Relaxed structures from a DFT study of the aqueous equilibrium [Sc(H2O)7]³⁺ + C2H4O7P2⁴⁻ ⇌ [Sc(C2H5O7P2)(OH)(H2O)3]⁻ + 3 H2O; ligand, in any protonation state: 1-hydroxyethane-1,1-diphosphonate

They can include metastable forms and fragments. Learned potentials proposed many of the starting structures.

A dissolved species (2 C, 12 H, 11 O, 2 P and 1 Sc atoms, charge -1, singlet), relaxed in B3LYP-D4 in a continuum of water:
28
pbc="F F F"
Sc -1.004 -0.93 1.069
O 0.146 0.715 1.431
P 0.8 1.716 0.433
O 1.567 2.804 1.132
O -0.26 2.19 -0.577
C 1.977 0.664 -0.562
C 2.89 1.535 -1.428
O 2.742 -0.104 0.382
P 1.006 -0.515 -1.607
O 1.877 -1.381 -2.454
O 0.054 -1.273 -0.671
O 0.134 0.447 -2.55
H 3.571 0.905 -2.021
H 3.492 2.193 -0.785
H 2.31 2.161 -2.12
O -2.307 0.596 -0.001
O -0.188 -2.217 2.294
O -2.5 -2.375 0.216
O -2.531 -0.507 2.628
H 3.463 -0.55 -0.091
H -0.19 1.215 -1.995
H -1.667 1.304 -0.3
H -2.766 0.29 -0.797
H -0.588 -2.89 2.859
H -3.428 -2.309 0.496
H -2.521 -2.476 -0.75
H -2.709 -1.138 3.344
H -3.373 -0.07 2.425

A dissolved species (2 C, 12 H, 11 O, 2 P and 1 Sc atoms, charge -1, singlet), relaxed in B3LYP-D4 in a continuum of water:
28
pbc="F F F"
Sc -0.398 0.066 -1.477
O 1.175 -0.8 -0.57
P 1.88 -0.307 0.743
O 3.023 -1.213 1.138
O 2.227 1.17 0.559
C 0.639 -0.479 2.14
C 0.774 0.708 3.102
O 0.954 -1.698 2.848
P -1.122 -0.634 1.546
O -2.056 -0.239 2.662
O -1.212 0.374 0.34
O -1.325 -2.056 1.012
H 0.175 0.521 4.004
H 0.422 1.641 2.639
H 1.824 0.846 3.402
O -2.089 1.192 -2.335
O 0.174 -0.341 -3.57
O 0.823 1.857 -1.474
O -1.364 -1.877 -1.529
H 1.865 -1.933 2.584
H -2.683 1.722 -1.779
H -2.071 1.614 -3.209
H -0.358 -0.905 -4.154
H 0.567 0.347 -4.131
H 0.399 2.726 -1.397
H 1.443 1.739 -0.666
H -2.256 -1.949 -1.902
H -1.433 -2.09 -0.524

A dissolved species (2 C, 16 H, 13 O, 2 P and 1 Sc atoms, charge -1, singlet), relaxed in B3LYP-D4 in a continuum of water:
34
pbc="F F F"
Sc -1.044 0.473 -0.205
O -0.19 -0.662 1.334
P 1.273 -0.852 1.818
O 1.781 0.492 2.346
O 1.412 -2.022 2.773
C 2.298 -1.344 0.321
C 3.32 -0.265 -0.044
O 3.015 -2.555 0.659
P 1.229 -1.724 -1.148
O 2.125 -1.99 -2.338
O 0.386 -0.421 -1.361
O 0.301 -2.888 -0.788
H 2.819 0.661 -0.36
H 3.957 -0.612 -0.872
H 3.96 -0.033 0.819
O -1.982 -1.677 -0.514
O -2.287 2.524 -0.078
O 0.18 1.965 0.922
O -2.693 0.228 1.393
O -2.59 0.45 -1.871
O -0.246 2.053 -1.783
H 2.634 -2.858 1.507
H -2.445 -1.992 0.276
H -1.158 -2.258 -0.597
H -3.254 2.472 -0.037
H -2.024 3.054 0.691
H 0.875 1.523 1.512
H 0.638 2.604 0.356
H -3.032 1.023 1.834
H -2.265 -0.297 2.09
H -3.153 1.202 -2.112
H -3.158 -0.336 -1.832
H -0.914 2.549 -2.282
H 0.231 1.511 -2.431

A dissolved species (2 C, 10 H, 10 O, 2 P and 1 Sc atoms, charge -1, singlet), relaxed in B3LYP-D4 in a continuum of water:
25
pbc="F F F"
Sc -0.332 -0.754 -1.439
O -0.651 1.233 -0.823
P 0.292 2.091 0.032
O 1.694 2.211 -0.749
O -0.177 3.464 0.369
C 0.687 1.073 1.522
C -0.471 1.119 2.524
O 1.881 1.624 2.102
P 1.027 -0.67 0.959
O 1.923 -1.321 1.967
O 1.6 -0.53 -0.492
O -0.35 -1.314 0.685
H -0.274 0.434 3.363
H -1.421 0.825 2.055
H -0.576 2.139 2.921
O 0.252 -0.537 -3.273
O -0.388 -2.948 -1.708
O -2.531 -0.809 -1.625
H 2.038 1.302 -0.916
H 2.263 0.948 2.687
H 0.941 -0.856 -3.869
H -0.731 -3.528 -1.01
H -0.621 -3.361 -2.555
H -3.066 -0.181 -1.112
H -3.011 -1.653 -1.614

A dissolved species with 12 outer waters (2 C, 36 H, 23 O, 2 P and 1 Sc atoms, charge -1, singlet), relaxed in B3LYP-D4 in a continuum of water:
64
pbc="F F F"
Sc -1.073 -0.988 0.366
O 0.086 0.602 0.907
P 0.797 1.7 0.082
O 1.603 2.62 0.975
O -0.218 2.389 -0.842
C 1.974 0.818 -1.067
C 2.819 1.831 -1.848
O 2.807 -0.026 -0.266
P 0.965 -0.229 -2.211
O 1.795 -0.977 -3.217
O 0.076 -1.128 -1.359
O 0.068 0.843 -2.997
H 3.484 1.311 -2.553
H 3.436 2.408 -1.145
H 2.19 2.528 -2.417
O -2.349 0.525 -0.714
O -0.177 -2.315 1.599
O -2.373 -2.491 -0.528
O -2.574 -0.568 1.927
H 3.437 -0.522 -0.846
H -0.206 1.565 -2.359
H -1.79 1.329 -0.791
H -2.541 0.256 -1.651
H -0.162 -3.257 1.374
H -3.321 -2.421 -0.255
H -2.327 -2.672 -1.503
H -2.291 -0.939 2.801
H -2.82 0.395 2.066
O -1.908 3.817 0.856
H -1.378 3.348 0.171
H -1.218 4.156 1.473
O 2.428 1.197 3.224
H 2.123 1.731 2.453
H 2.336 0.264 2.919
O 0.275 4.452 2.461
H 0.811 3.805 1.931
H 0.678 5.316 2.287
O -3.245 1.963 2.311
H -2.759 2.631 1.753
H -4.182 2.095 2.104
O 2.333 -1.368 2.114
H 1.427 -1.75 1.992
H 2.506 -0.932 1.25
O 0.474 -3.266 -3.998
H 0.889 -4.013 -3.54
H 0.997 -2.474 -3.723
O 4.259 -1.484 -2.116
H 3.43 -1.442 -2.649
H 4.342 -2.413 -1.852
O -4.722 -1.891 0.687
H -5.125 -2.58 1.236
H -4.109 -1.409 1.285
O -1.322 -1.831 3.974
H -1.771 -2.62 4.314
H -0.818 -2.137 3.17
O -2.092 -2.881 -3.18
H -2.643 -3.528 -3.646
H -1.157 -3.054 -3.472
O -2.618 -0.165 -3.327
H -2.488 -1.142 -3.345
H -1.723 0.191 -3.484
O 5.132 1.649 3.301
H 5.371 1.694 4.238
H 4.155 1.483 3.298

A dissolved species with 12 outer waters (2 C, 38 H, 24 O, 2 P and 1 Sc atoms, charge -1, singlet), relaxed in B3LYP-D4 in a continuum of water:
67
pbc="F F F"
Sc 0.298 -0.844 -0.871
O -0.419 -0.045 0.922
P -0.178 1.286 1.668
O 1.318 1.636 1.661
O -0.81 1.276 3.046
C -0.944 2.663 0.65
C -2.261 3.168 1.234
O -0.007 3.757 0.636
P -1.17 2.089 -1.093
O -2.523 1.45 -1.286
O 0.017 1.21 -1.459
O -1.092 3.401 -1.993
H -2.687 3.958 0.598
H -2.993 2.355 1.315
H -2.086 3.581 2.238
O -0.809 -2.629 0.167
O 1.492 -2.523 -1.038
O -1.599 -1.044 -1.958
O 1.126 -0.613 -3.035
O 2.25 0.094 -0.227
H 0.872 3.374 0.816
H -0.141 3.668 -2.198
H -0.452 -3.476 -0.139
H -1.796 -2.677 0.019
H 2.364 -2.354 -1.424
H -1.599 -1.472 -2.855
H -2.097 -0.197 -1.979
H 1.737 0.16 -3.059
H 1.639 -1.363 -3.37
H 2.017 0.744 0.504
H 2.948 -0.498 0.157
O 2.276 -3.474 1.308
H 2.572 -4.389 1.192
H 1.914 -3.193 0.414
O -3.478 -2.738 -0.041
H -3.761 -2.928 -0.948
H -3.696 -1.776 0.101
O 0.258 -4.139 -2.779
H 0.938 -4.618 -3.276
H 0.758 -3.557 -2.134
O -3.94 -0.141 0.521
H -3.541 -0.156 1.425
H -3.371 0.441 -0.032
O -0.036 3.334 4.705
H 0.88 3.441 4.371
H -0.383 2.602 4.142
O -2.931 -0.412 3.08
H -2.203 0.259 3.121
H -2.438 -1.262 3.054
O 4.097 -1.463 1.005
H 4.823 -1.767 0.441
H 3.549 -2.269 1.179
O 1.434 3.967 -2.549
H 1.943 3.12 -2.507
H 1.815 4.523 -1.853
O 2.796 1.548 -2.497
H 3.733 1.551 -2.743
H 2.748 1.103 -1.615
O 2.487 3.326 3.396
H 3.15 2.822 3.892
H 2.089 2.673 2.761
O -1.229 -2.648 2.939
H -1.604 -3.523 3.118
H -0.993 -2.668 1.984
O -1.406 -2.515 -4.184
H -0.903 -2.074 -4.885
H -0.761 -3.135 -3.753
